Relaxed point defects in Ge3Si (P-4m2)

Each is one defect in a periodic cell, named by the atoms that it adds and removes. Nearby atoms may have rearranged, and its site needn't be the most stable one. Unless it was free, the lattice is the bulk crystal's, which may come from another functional.

One Ge vacancy (Ge35Si12, charge -2), loosely relaxed in r2SCAN:
47
Lattice="-3.9667 -7.9333 -5.6037 3.9667 -7.9333 5.6037 -7.9333 3.9667 5.6037" pbc="T T T"
Si -2.024 -9.902 -2.824
Si -5.923 -5.977 -2.84
Si -2.004 -5.968 -2.829
Ge -1.99 -11.937 -1.482
Ge -1.977 -3.932 -1.467
Ge -5.982 -7.935 -1.425
Ge -1.953 -7.937 -1.434
Ge -5.948 -3.978 -1.441
Ge -8.025 -3.977 -0.109
Ge -0.016 -12.056 -0.014
Ge -3.964 -7.938 -0.012
Ge -3.956 -3.95 -0.012
Ge -0.008 -3.82 0.001
Ge -0.003 -1.616 1.326
Ge 0.009 -14.21 1.355
Ge 0.032 -9.984 1.434
Ge -3.983 -9.928 1.427
Ge -7.956 -5.913 1.419
Ge -3.973 -5.95 1.421
Ge 0.028 -5.901 1.436
Ge -7.937 -2.018 1.406
Ge -3.963 -1.946 1.425
Si -5.946 -10.015 2.833
Si -1.973 -9.935 2.777
Si 1.988 -9.835 2.829
Si 1.979 -6.054 2.846
Si -5.969 -5.955 2.795
Si -1.976 -5.956 2.79
Si -5.959 -1.97 2.789
Si -1.944 -1.965 2.772
Ge -5.97 -7.978 4.142
Ge -1.963 -7.949 4.174
Ge -5.938 -3.964 4.164
Ge -1.97 -3.967 4.157
Ge -5.964 0.043 4.154
Ge -6.314 -11.894 4.393
Ge 2.34 -7.946 4.405
Ge 0.094 -7.94 5.516
Ge -3.977 -7.949 5.585
Ge -7.921 -3.971 5.61
Ge -3.953 -3.975 5.615
Ge 0.016 -3.99 5.6
Ge -3.992 0.003 5.626
Ge -0.018 -5.99 7.034
Ge -3.959 -5.978 7.053
Ge -3.973 -1.986 7.058
Si -1.979 -5.86 8.441

One Ge vacancy (Ge35Si12, charge -4), loosely relaxed in r2SCAN:
47
Lattice="-3.9667 -7.9333 -5.6037 3.9667 -7.9333 5.6037 -7.9333 3.9667 5.6037" pbc="T T T"
Si -2.091 -9.917 -2.88
Si -5.871 -5.947 -2.873
Si -2.095 -5.943 -2.862
Ge -1.958 -11.884 -1.467
Ge -5.951 -7.933 -1.481
Ge -1.989 -7.935 -1.484
Ge -1.951 -3.979 -1.458
Ge -5.982 -3.994 -1.445
Ge -8.048 -3.968 -0.071
Ge -3.973 -7.95 -0.009
Ge -0.026 -7.94 0.005
Ge -3.963 -3.955 -0.018
Ge -0.01 -11.976 0.06
Ge 0.002 -3.9 0.063
Ge -0.007 -1.63 1.131
Ge -0.011 -14.23 1.165
Ge -3.995 -9.932 1.45
Ge 0.042 -9.934 1.443
Ge -3.967 -5.953 1.416
Ge -7.965 -5.928 1.418
Ge 0.044 -5.948 1.444
Ge -7.968 -2.014 1.433
Ge -3.95 -1.967 1.425
Si -1.89 -1.981 2.724
Si -1.975 -9.923 2.8
Si -5.964 -5.959 2.797
Si -1.972 -5.957 2.806
Si -5.953 -1.979 2.794
Si -5.965 -10.008 2.876
Si 2.006 -9.83 2.89
Si 2 -6.044 2.897
Ge -1.976 -3.942 4.148
Ge -5.974 -7.955 4.164
Ge -1.953 -7.943 4.187
Ge -5.95 -3.968 4.171
Ge -5.968 0.012 4.161
Ge -6.349 -11.916 4.415
Ge 2.412 -7.94 4.452
Ge 0.115 -7.932 5.549
Ge -3.97 -7.939 5.611
Ge -3.958 -3.97 5.622
Ge 0.016 -3.988 5.606
Ge -3.962 -0.004 5.595
Ge -3.959 -5.963 7.064
Ge -0.006 -5.98 7.054
Ge -3.969 -1.975 7.062
Si -1.979 -5.876 8.469

One Ge vacancy (Ge35Si12, charge -1, atomic moments summing to 0.5 μB), loosely relaxed in r2SCAN:
47
Lattice="-3.9667 -7.9333 -5.6037 3.9667 -7.9333 5.6037 -7.9333 3.9667 5.6037" pbc="T T T"
Si -5.932 -5.983 -2.865
Ge -2.004 -11.913 -1.474
Ge -1.974 -7.942 -1.453
Ge -5.923 -3.986 -1.46
Ge -1.976 -3.962 -1.485
Ge -5.965 -7.941 -1.445
Ge -7.979 -3.987 -0.101
Ge -0.021 -11.959 -0.025
Ge -3.969 -7.946 -0.011
Ge -3.943 -3.963 -0.025
Ge -0.013 -14.099 1.282
Ge 0.004 -1.761 1.265
Ge -3.966 -5.953 1.412
Ge -7.929 -5.927 1.414
Ge -7.919 -2.023 1.406
Ge -3.965 -1.959 1.406
Ge -3.997 -9.931 1.452
Ge 0.023 -9.933 1.466
Ge 0.029 -5.937 1.455
Si -9.953 -5.932 2.74
Si -9.946 -2.018 2.727
Si -1.946 -1.963 2.74
Si -1.986 -9.925 2.793
Si -5.951 -5.953 2.791
Si -1.981 -5.951 2.79
Si -5.942 -1.987 2.782
Si -5.964 -10.004 2.879
Si 1.996 -9.836 2.859
Si 1.99 -6.031 2.861
Ge -1.97 -3.957 4.149
Ge -5.961 -7.951 4.158
Ge -1.992 -7.934 4.183
Ge -5.934 -3.968 4.165
Ge -5.943 0.009 4.152
Ge -6.265 -11.902 4.462
Ge 2.293 -7.924 4.461
Ge 0.049 -7.932 5.531
Ge -3.985 -7.939 5.614
Ge -7.926 -3.969 5.59
Ge -3.952 -3.964 5.616
Ge 0 -3.978 5.608
Ge -3.974 -0.006 5.619
Ge -7.93 0.053 5.57
Ge -0.044 -5.972 7.05
Ge -3.961 -5.953 7.073
Ge -3.963 -1.99 7.074
Si -1.999 -5.87 8.479

One Ge vacancy (Ge35Si12, charge -3, atomic moments summing to 0.6 μB), loosely relaxed in r2SCAN:
47
Lattice="-3.9667 -7.9333 -5.6037 3.9667 -7.9333 5.6037 -7.9333 3.9667 5.6037" pbc="T T T"
Si -2.053 -9.917 -2.841
Si -5.904 -5.958 -2.849
Si -2.043 -5.952 -2.836
Ge -1.972 -11.919 -1.476
Ge -5.967 -7.934 -1.452
Ge -1.965 -7.938 -1.462
Ge -1.955 -3.953 -1.459
Ge -5.962 -3.984 -1.438
Ge -8.033 -3.97 -0.089
Ge -0.014 -12.016 0.022
Ge -3.963 -7.939 -0.014
Ge -0.007 -7.937 0.008
Ge -3.952 -3.95 -0.016
Ge 0.002 -3.85 0.035
Ge -0.001 -14.201 1.282
Ge -0.003 -1.625 1.254
Ge 0.034 -9.961 1.433
Ge -3.986 -9.927 1.432
Ge -7.962 -5.919 1.419
Ge -3.967 -5.948 1.418
Ge 0.035 -5.917 1.432
Ge -7.952 -2.017 1.421
Ge -3.952 -1.954 1.423
Si -5.951 -10.01 2.849
Si -1.974 -9.932 2.788
Si -5.966 -5.959 2.795
Si -1.971 -5.959 2.798
Si -5.952 -1.974 2.789
Si -1.92 -1.981 2.76
Si 1.988 -9.839 2.858
Si 1.984 -6.048 2.865
Ge -5.976 -7.968 4.15
Ge -1.964 -7.949 4.179
Ge -5.947 -3.966 4.165
Ge -1.98 -3.961 4.16
Ge -5.967 0.03 4.152
Ge -6.32 -11.907 4.39
Ge 2.362 -7.944 4.41
Ge 0.101 -7.938 5.524
Ge -3.98 -7.947 5.598
Ge -3.963 -3.978 5.626
Ge 0.018 -3.989 5.601
Ge -3.979 0.001 5.612
Ge -0.011 -5.989 7.036
Ge -3.966 -5.978 7.062
Ge -3.974 -1.979 7.06
Si -1.977 -5.87 8.446

One Si vacancy (Ge36Si11, charge -2), loosely relaxed in r2SCAN:
47
Lattice="-3.9667 -7.9333 -5.6037 3.9667 -7.9333 5.6037 -7.9333 3.9667 5.6037" pbc="T T T"
Ge -3.648 -5.946 -3.889
Si -5.895 -5.948 -2.879
Si -1.981 -9.83 -2.796
Ge -1.976 -7.628 -1.609
Ge -1.986 -4.213 -1.573
Ge -1.963 -11.878 -1.428
Ge -5.941 -7.895 -1.437
Ge -5.965 -3.994 -1.426
Ge -3.9 -7.928 -0.054
Ge -0.058 -7.927 -0.051
Ge -3.922 -3.97 -0.054
Ge -0.047 -3.97 -0.055
Ge -0.004 -15.778 0.045
Ge -3.961 -11.899 -0.002
Ge -7.933 -7.922 -0.008
Ge -0.014 -11.999 0.054
Ge -7.918 -3.872 0.059
Ge -3.961 -9.906 1.428
Ge -0.005 -9.936 1.392
Ge 0.016 -5.951 1.409
Ge -7.938 -5.919 1.432
Ge -3.99 -5.949 1.419
Ge -3.959 -1.984 1.437
Ge 0.016 -1.959 1.407
Ge -8.273 -1.975 1.726
Si -6.01 -1.985 2.715
Si 1.967 -9.998 2.792
Si -5.939 -9.915 2.826
Si -1.97 -9.929 2.8
Si 1.979 -5.953 2.795
Si -5.957 -5.948 2.822
Si -1.985 -5.949 2.782
Si -1.964 -1.966 2.792
Ge -5.94 -11.911 4.211
Ge 2.002 -7.967 4.183
Ge -5.95 -7.93 4.211
Ge -2.007 -7.931 4.17
Ge -1.984 -3.966 4.162
Ge -5.962 -3.933 4.163
Ge -5.951 -0.023 4.16
Ge -0.002 -7.94 5.589
Ge -3.976 -3.962 5.6
Ge -3.958 -8.031 5.665
Ge -3.986 -5.973 7.023
Ge -3.957 -1.976 7.043
Ge -0.007 -5.955 7.055
Si -2.005 -5.953 8.41

One Si vacancy (Ge36Si11, charge -4), loosely relaxed in r2SCAN:
47
Lattice="-3.9667 -7.9333 -5.6037 3.9667 -7.9333 5.6037 -7.9333 3.9667 5.6037" pbc="T T T"
Ge -3.962 -7.833 -5.498
Ge -3.572 -5.952 -3.851
Si -5.857 -5.938 -2.839
Si -1.983 -9.884 -2.749
Ge -1.989 -7.644 -1.757
Ge -2.004 -4.232 -1.734
Ge -1.945 -11.899 -1.42
Ge -5.933 -7.918 -1.439
Ge -5.955 -3.978 -1.411
Ge -3.866 -7.937 -0.082
Ge -0.113 -7.942 -0.089
Ge -3.879 -3.953 -0.073
Ge -0.118 -3.96 -0.077
Ge -3.959 -11.902 0.01
Ge -7.932 -7.927 -0.005
Ge 0.005 -12 0.114
Ge -7.922 -3.883 0.084
Ge -3.97 -9.888 1.423
Ge 0.01 -9.895 1.405
Ge -0.004 -5.954 1.368
Ge -7.946 -5.943 1.428
Ge -3.964 -5.949 1.379
Ge -3.991 -2.002 1.426
Ge 0.027 -2.003 1.4
Ge -8.296 -1.997 1.718
Si -6.035 -1.978 2.741
Si -5.944 -9.914 2.837
Si -1.977 -9.92 2.812
Si -5.939 -5.954 2.796
Si -1.986 -5.957 2.785
Si 1.959 -5.946 2.805
Si -1.975 -1.969 2.782
Si 1.967 -9.937 2.857
Ge -5.946 -11.904 4.217
Ge -5.95 -7.919 4.213
Ge -2.014 -7.929 4.19
Ge 2.017 -7.925 4.179
Ge -1.982 -3.962 4.155
Ge -5.972 -3.944 4.155
Ge -5.976 -0.022 4.169
Ge 0.004 -7.929 5.606
Ge -3.976 -3.967 5.604
Ge -3.974 -8.02 5.705
Ge -3.99 -5.953 7.042
Ge -3.963 -1.978 7.044
Ge 0.024 -5.952 7.064
Si -1.988 -5.942 8.425

One Si vacancy (Ge36Si11, charge -1, atomic moments summing to 0.6 μB), loosely relaxed in r2SCAN:
47
Lattice="-3.9667 -7.9333 -5.6037 3.9667 -7.9333 5.6037 -7.9333 3.9667 5.6037" pbc="T T T"
Ge -3.708 -5.925 -3.82
Si -5.948 -5.937 -2.846
Ge -1.977 -7.718 -1.672
Ge -1.997 -4.157 -1.649
Ge -1.961 -11.903 -1.411
Ge -5.945 -7.909 -1.449
Ge -5.992 -3.969 -1.405
Ge -3.901 -7.919 -0.084
Ge -3.922 -3.984 -0.084
Ge -7.919 -7.934 -0.01
Ge 0.009 -15.764 0.073
Ge 0.003 -11.985 0.068
Ge -7.941 -3.87 0.097
Ge -3.957 -9.902 1.413
Ge -0.022 -9.917 1.395
Ge -3.977 -5.954 1.403
Ge -0.006 -5.959 1.399
Ge -7.921 -5.941 1.43
Ge -3.934 -1.994 1.412
Ge 0.017 -1.978 1.384
Ge -8.209 -1.976 1.791
Si -5.956 -1.997 2.732
Si -5.935 -9.907 2.819
Si -1.986 -9.916 2.804
Si 1.958 -9.929 2.779
Si -5.943 -5.954 2.818
Si -1.993 -5.956 2.788
Si -9.907 -5.93 2.775
Si -1.952 -1.976 2.775
Ge -5.94 -11.887 4.227
Ge -5.943 -7.936 4.22
Ge -2.02 -7.937 4.193
Ge 1.997 -7.929 4.209
Ge -1.979 -3.966 4.154
Ge -5.935 -3.947 4.165
Ge -5.934 -0.027 4.164
Ge -7.992 -3.954 5.51
Ge -7.988 -0.026 5.506
Ge -0.011 -7.934 5.598
Ge -3.958 -3.966 5.601
Ge 0.001 -3.965 5.598
Ge -3.976 -8.023 5.703
Ge -3.981 -5.956 7.042
Ge -3.955 -1.981 7.045
Ge -0.029 -5.945 7.058
Si -2.008 -5.945 8.434
Si -5.96 -1.985 8.382

One Si vacancy (Ge36Si11, charge -3, atomic moments summing to 0.6 μB), loosely relaxed in r2SCAN:
47
Lattice="-3.9667 -7.9333 -5.6037 3.9667 -7.9333 5.6037 -7.9333 3.9667 5.6037" pbc="T T T"
Ge -3.969 -7.841 -5.525
Ge -3.621 -5.945 -3.88
Si -5.883 -5.946 -2.866
Si -1.977 -9.855 -2.767
Ge -1.983 -7.64 -1.667
Ge -1.992 -4.212 -1.638
Ge -1.955 -11.89 -1.432
Ge -5.932 -7.903 -1.437
Ge -5.962 -3.992 -1.423
Ge -3.882 -7.938 -0.059
Ge -0.085 -7.939 -0.062
Ge -3.905 -3.958 -0.061
Ge -0.077 -3.961 -0.059
Ge -3.957 -11.899 0.003
Ge -7.931 -7.922 -0.007
Ge -0.01 -11.997 0.079
Ge -7.92 -3.875 0.07
Ge -3.969 -9.9 1.432
Ge 0.006 -9.919 1.396
Ge 0.009 -5.954 1.387
Ge -7.942 -5.927 1.427
Ge -3.978 -5.948 1.398
Ge -3.97 -1.993 1.436
Ge 0.03 -1.976 1.408
Ge -8.274 -1.979 1.708
Si -6.02 -1.98 2.729
Si 1.967 -9.969 2.822
Si -5.947 -9.919 2.837
Si -1.97 -9.929 2.805
Si -5.949 -5.95 2.81
Si -1.983 -5.952 2.781
Si 1.968 -5.954 2.8
Si -1.962 -1.965 2.789
Ge -5.947 -11.912 4.218
Ge 2.01 -7.95 4.182
Ge -5.953 -7.924 4.21
Ge -2.005 -7.931 4.174
Ge -1.981 -3.964 4.157
Ge -5.972 -3.938 4.159
Ge -5.965 -0.021 4.165
Ge 0.002 -7.938 5.6
Ge -3.978 -3.965 5.6
Ge -3.962 -8.023 5.676
Ge -3.992 -5.965 7.027
Ge -3.962 -1.977 7.04
Ge 0.001 -5.953 7.056
Si -2.003 -5.948 8.416

One interstitial Ge atom (Ge37Si12, charge -2), loosely relaxed in r2SCAN:
49
Lattice="-3.9667 -7.9333 -5.6037 3.9667 -7.9333 5.6037 -7.9333 3.9667 5.6037" pbc="T T T"
Si -1.994 -10.031 -2.695
Si -6.044 -5.912 -2.688
Si -1.957 -5.832 -2.682
Ge -1.973 -7.927 -1.514
Ge -1.953 -12.003 -1.389
Ge -5.96 -7.949 -1.438
Ge -6.063 -3.928 -1.359
Ge -1.968 -3.875 -1.371
Ge -3.929 -7.91 -0.066
Ge 0.011 -12.026 0.04
Ge -0.055 -7.947 0.015
Ge -4.012 -3.958 0.004
Ge 0 -3.907 0.015
Ge -8.102 -3.977 0.07
Ge -10.964 -4.009 1.089
Ge -0.041 -9.969 1.376
Ge -3.926 -9.865 1.355
Ge -3.993 -5.96 1.416
Ge -0.031 -5.915 1.354
Ge -4.003 -1.995 1.444
Ge -7.996 -6.002 1.459
Ge -7.994 -1.952 1.453
Ge -0.05 -2.135 1.628
Ge -0.045 -13.803 1.747
Si -5.903 -9.905 2.68
Si -1.988 -9.932 2.793
Si -5.983 -5.988 2.804
Si -1.991 -5.956 2.772
Si 1.925 -5.967 2.755
Si -5.996 -2.005 2.812
Si -2.049 -2.037 2.869
Ge -5.815 -11.975 3.848
Ge 1.932 -8.005 4.002
Ge -5.969 -7.989 4.137
Ge -1.961 -7.947 4.141
Ge -5.997 -4.002 4.167
Ge -2.025 -4.018 4.203
Ge -5.961 -0.013 4.156
Ge -7.878 -10.973 4.608
Ge -3.97 -7.964 5.563
Ge 0.06 -7.981 5.557
Ge -4.01 -4.001 5.618
Ge 0.003 -3.977 5.608
Ge -3.979 -0.016 5.593
Ge -4 -6.007 6.999
Ge 0.034 -6.005 6.974
Ge -3.994 -1.996 7.016
Si -1.955 -6.072 8.277
Si -5.991 -6.013 8.343

One interstitial Ge atom (Ge37Si12, charge -4), loosely relaxed in r2SCAN:
49
Lattice="-3.9667 -7.9333 -5.6037 3.9667 -7.9333 5.6037 -7.9333 3.9667 5.6037" pbc="T T T"
Si -5.936 -6.697 -3.317
Ge -1.936 -7.867 -1.55
Ge -5.815 -3.97 -1.504
Ge -1.88 -4.016 -1.459
Ge -1.913 -11.953 -1.444
Ge -5.928 -8.085 -1.405
Ge -3.879 -7.899 -0.064
Ge -3.901 -11.947 0.008
Ge -7.747 -3.943 -0.023
Ge -3.866 -3.87 -0.015
Ge -7.876 -7.935 0.064
Ge -0.785 -0.005 0.57
Ge -3.892 -9.893 1.347
Ge 0.03 -9.902 1.337
Ge -7.866 -5.908 1.435
Ge -3.907 -5.89 1.356
Ge 0.083 -5.91 1.405
Ge -0.003 -2.063 1.542
Ge -7.861 -1.994 1.482
Ge -3.877 -1.961 1.46
Ge -0.382 -12.942 2.427
Si -9.995 -1.982 2.607
Si -5.807 -9.905 2.772
Si -1.932 -9.914 2.765
Si -9.85 -5.959 2.825
Si -1.942 -5.985 2.762
Si -5.851 -5.901 2.781
Si -5.855 -1.921 2.808
Si -1.956 -2.147 2.921
Ge -5.783 -11.865 4.134
Ge -2.092 -7.971 4.076
Ge 1.91 -8.045 4.125
Ge -5.933 -7.888 4.119
Ge -5.891 -3.92 4.138
Ge -1.972 -4.109 4.225
Ge -5.863 0.027 4.18
Ge -0.123 -8.004 5.466
Ge -3.98 -7.949 5.629
Ge -7.901 -3.905 5.566
Ge -7.866 0.057 5.613
Ge -7.88 -8.101 5.657
Ge -3.945 -4.013 5.657
Ge -6.851 -10.506 5.893
Ge -0.067 -6.079 6.937
Ge -3.951 -5.988 7.077
Ge -3.891 -2.014 7.072
Si -5.946 -6.002 8.397
Si -1.921 -5.935 8.415
Si -5.889 -2.04 8.435

One interstitial Ge atom (Ge37Si12, charge +1, atomic moments summing to 0.4 μB), loosely relaxed in r2SCAN:
49
Lattice="-3.9667 -7.9333 -5.6037 3.9667 -7.9333 5.6037 -7.9333 3.9667 5.6037" pbc="T T T"
Si -5.969 -5.975 -2.795
Si -2.003 -9.989 -2.712
Si -1.971 -5.831 -2.713
Ge -5.841 -3.961 -1.53
Ge -1.978 -12.004 -1.402
Ge -5.955 -7.941 -1.425
Ge -2.001 -7.933 -1.372
Ge -1.977 -3.878 -1.363
Ge -7.806 -3.938 -0.053
Ge -3.997 -7.933 0.03
Ge -3.968 -3.957 0.034
Ge -0.042 -13.863 1.434
Ge -3.953 -9.93 1.418
Ge 0.011 -9.934 1.385
Ge -7.903 -5.971 1.449
Ge -0.01 -5.962 1.419
Ge -3.967 -5.947 1.437
Ge -9.978 -3.919 1.429
Ge -3.982 -1.975 1.441
Ge -7.896 -1.901 1.449
Ge -0.047 -2.056 1.464
Si -5.94 -9.891 2.781
Si -1.955 -9.901 2.761
Si 1.974 -5.967 2.787
Si -5.931 -5.939 2.833
Si -1.978 -5.949 2.801
Si -5.931 -1.962 2.833
Si -2.018 -1.992 2.834
Ge -5.928 -11.895 4.106
Ge 1.88 -7.967 4.075
Ge -1.967 -7.94 4.143
Ge -5.932 -7.933 4.162
Ge -5.94 -3.954 4.167
Ge -1.984 -3.98 4.174
Ge -5.948 0.01 4.183
Ge 3.848 -7.978 5.519
Ge -7.912 -7.943 5.589
Ge -3.946 -7.91 5.581
Ge -0.017 -7.941 5.612
Ge -7.91 -3.973 5.608
Ge -3.966 -3.967 5.612
Ge -0.005 -3.981 5.613
Ge -7.91 -0.032 5.619
Ge -3.972 -0.007 5.612
Ge -3.957 -5.955 7.021
Ge -0.002 -5.964 7.023
Ge -3.969 -1.986 7.031
Si -5.948 -5.99 8.364
Si -1.976 -5.977 8.394

One interstitial Ge atom (Ge37Si12, charge -1, atomic moments summing to 0.4 μB), loosely relaxed in r2SCAN:
49
Lattice="-3.9667 -7.9333 -5.6037 3.9667 -7.9333 5.6037 -7.9333 3.9667 5.6037" pbc="T T T"
Si -5.995 -5.994 -2.79
Si -1.994 -5.965 -2.793
Si -2.002 -10.058 -2.723
Ge -2.01 -7.982 -1.487
Ge -5.924 -3.994 -1.461
Ge -1.98 -3.97 -1.45
Ge -1.973 -12.002 -1.386
Ge -5.955 -7.968 -1.44
Ge 0.002 -11.826 0.034
Ge -3.959 -7.945 -0.021
Ge -0.052 -7.906 -0.013
Ge -7.888 -4.002 0.024
Ge -3.958 -3.981 -0.009
Ge -0.024 -3.951 -0.018
Ge -10.723 -4.115 0.992
Ge -3.98 -9.906 1.405
Ge -0.041 -9.849 1.425
Ge -3.994 -5.968 1.415
Ge -0.064 -5.914 1.367
Ge -7.951 -1.982 1.428
Ge -4.001 -2.013 1.438
Ge -0.034 -13.799 1.498
Ge -7.966 -6.005 1.458
Ge -0.044 -2.139 1.549
Si 1.942 -9.959 2.788
Si -5.969 -9.907 2.774
Si -2.007 -9.937 2.793
Si -5.966 -5.973 2.809
Si -2.012 -5.973 2.788
Si 1.894 -5.981 2.761
Si -5.978 -2.001 2.816
Si -2.031 -2.036 2.841
Ge -5.835 -11.948 4.065
Ge 1.887 -7.992 4.094
Ge -1.998 -7.961 4.155
Ge -5.962 -7.939 4.168
Ge -5.984 -3.989 4.165
Ge -2.021 -4.019 4.187
Ge -5.961 -0.019 4.174
Ge -8.004 -10.75 4.646
Ge -0.02 -7.97 5.608
Ge -3.977 -7.948 5.603
Ge -4.003 -3.989 5.617
Ge -0.017 -3.985 5.616
Ge -3.973 -0.015 5.596
Ge -4.011 -5.974 7.029
Ge -0.032 -5.984 7.019
Ge -4.014 -1.993 7.025
Si -2.012 -6.017 8.379

One interstitial Ge atom (Ge37Si12, charge -3, atomic moments summing to 0.4 μB), loosely relaxed in r2SCAN:
49
Lattice="-3.9667 -7.9333 -5.6037 3.9667 -7.9333 5.6037 -7.9333 3.9667 5.6037" pbc="T T T"
Si -5.965 -6.787 -3.353
Si -2.108 -5.978 -2.958
Ge -1.926 -7.893 -1.526
Ge -1.857 -4.024 -1.463
Ge -1.908 -11.966 -1.432
Ge -5.924 -8.092 -1.381
Ge -5.722 -3.871 -1.446
Ge -3.872 -7.898 -0.059
Ge -3.905 -11.942 0
Ge -7.752 -3.922 -0.047
Ge -3.803 -3.854 0.028
Ge 0.025 -12.135 0.081
Ge -7.883 -7.927 0.062
Ge -0.779 -0.04 0.551
Ge -3.88 -9.897 1.343
Ge 0.052 -9.933 1.304
Ge -7.865 -5.895 1.417
Ge -3.901 -5.89 1.357
Ge 0.084 -5.931 1.402
Ge -7.884 -1.941 1.474
Ge -3.867 -1.937 1.483
Ge -0.001 -2.092 1.559
Ge -0.473 -12.992 2.463
Si -5.813 -9.853 2.748
Si -1.91 -9.899 2.742
Si -9.842 -5.972 2.832
Si -1.936 -5.98 2.754
Si -5.851 -5.884 2.769
Si -5.86 -1.909 2.801
Si -1.958 -2.157 2.945
Ge -5.74 -11.82 4.087
Ge -2.089 -7.961 4.062
Ge 1.883 -8.039 4.114
Ge -5.969 -7.861 4.128
Ge -5.873 -3.905 4.122
Ge -1.97 -4.121 4.229
Ge -5.873 0.037 4.193
Ge -0.145 -7.991 5.482
Ge -3.986 -7.926 5.591
Ge -3.945 -3.995 5.645
Ge -7.871 -3.921 5.555
Ge -7.862 0.036 5.619
Ge -6.823 -10.578 5.921
Ge -0.08 -6.052 6.951
Ge -3.966 -5.974 7.052
Ge -3.894 -1.998 7.062
Si -5.949 -6.016 8.386
Si -1.966 -5.928 8.421
Si -5.889 -2.041 8.425

One interstitial Si atom (Ge36Si13, charge -2), loosely relaxed in r2SCAN:
49
Lattice="-3.9667 -7.9333 -5.6037 3.9667 -7.9333 5.6037 -7.9333 3.9667 5.6037" pbc="T T T"
Si -5.862 -6.034 -2.904
Ge -2.026 -11.606 -1.677
Ge -5.757 -4.062 -1.579
Ge -5.958 -7.936 -1.402
Ge -1.894 -3.762 -1.058
Ge -1.92 -7.934 -0.915
Ge -7.774 -4.093 -0.295
Ge -3.901 -11.917 -0.065
Ge -0.106 -11.907 -0.139
Ge -3.997 -3.891 0.139
Ge -4.054 -7.969 0.164
Ge 0.119 -8.104 0.302
Ge 0.142 -3.784 0.261
Ge -7.842 -2.04 0.943
Ge -0.107 -13.979 1.115
Ge -7.941 -5.855 1.371
Ge 0.062 -10.154 1.533
Ge -3.989 -10.01 1.47
Ge -3.992 -5.93 1.483
Ge 0.069 -5.926 1.462
Ge -0.022 -1.818 1.59
Ge -4.274 -1.952 1.667
Si -9.893 -2.702 1.88
Si -9.881 -5.059 2.567
Si -5.978 -9.955 2.802
Si -1.963 -9.955 2.796
Si -6 -5.915 2.796
Si -1.946 -5.926 2.777
Si -2.093 -1.971 2.832
Si 1.987 -5.879 2.892
Si -6.721 -1.957 3.105
Si -9.095 -1.888 3.834
Ge 1.891 -7.99 4.037
Ge -5.972 -11.967 4.101
Ge -5.995 -7.925 4.102
Ge -1.914 -7.92 4.096
Ge -6.058 -3.99 4.221
Ge -1.989 -3.961 4.185
Ge -6.01 0.074 4.199
Ge -3.948 -7.866 5.419
Ge 0.005 -8.032 5.637
Ge -4.008 -3.971 5.596
Ge -4.008 0.018 5.623
Ge -3.974 -5.998 6.991
Ge 0.046 -5.98 6.968
Ge -4.006 -1.992 7.043
Si -1.96 -5.976 8.318
Si -5.911 -6.074 8.455
Ge -4.087 -4.111 11.029

One interstitial Si atom (Ge36Si13, charge -4), loosely relaxed in r2SCAN:
49
Lattice="-3.9667 -7.9333 -5.6037 3.9667 -7.9333 5.6037 -7.9333 3.9667 5.6037" pbc="T T T"
Si -5.936 -6.76 -3.354
Si -2.114 -5.929 -2.962
Ge -1.937 -7.88 -1.54
Ge -1.915 -3.992 -1.467
Ge -1.9 -11.958 -1.421
Ge -5.922 -8.092 -1.405
Ge -5.917 -3.926 -1.408
Ge -3.883 -7.919 -0.051
Ge -3.898 -11.959 0.011
Ge -7.885 -7.947 0.04
Ge -7.918 -3.933 0.002
Ge -3.904 -3.872 -0.007
Ge 0.055 -12.068 0.091
Ge -0.652 0.07 0.563
Ge -3.892 -5.898 1.35
Ge -3.901 -9.917 1.366
Ge 0.049 -9.913 1.363
Ge -7.864 -5.929 1.429
Ge 0.099 -5.909 1.39
Ge -7.887 -1.98 1.501
Ge -3.852 -1.954 1.454
Ge 0.039 -2.046 1.523
Ge -0.494 -12.929 2.526
Si -5.831 -9.921 2.781
Si -1.935 -9.938 2.773
Si -9.829 -5.98 2.84
Si -1.922 -5.982 2.751
Si -5.837 -5.919 2.763
Si -5.842 -1.947 2.786
Si -1.926 -2.141 2.9
Ge -2.054 -7.976 4.056
Ge 1.975 -8.013 4.129
Ge -5.936 -7.902 4.107
Ge -5.87 -3.943 4.119
Ge -5.867 0.01 4.147
Ge -5.978 -11.877 4.169
Ge -1.947 -4.104 4.201
Ge -0.081 -8.009 5.445
Ge -3.961 -7.963 5.592
Ge -3.928 -4.023 5.631
Ge -7.88 -3.919 5.555
Ge -7.867 0.062 5.587
Si -6.813 -10.344 5.97
Ge -0.06 -6.095 6.925
Ge -3.921 -6.011 7.037
Ge -3.881 -2.016 7.041
Si -5.901 -5.978 8.385
Si -1.91 -5.953 8.392
Si -5.866 -2.025 8.416
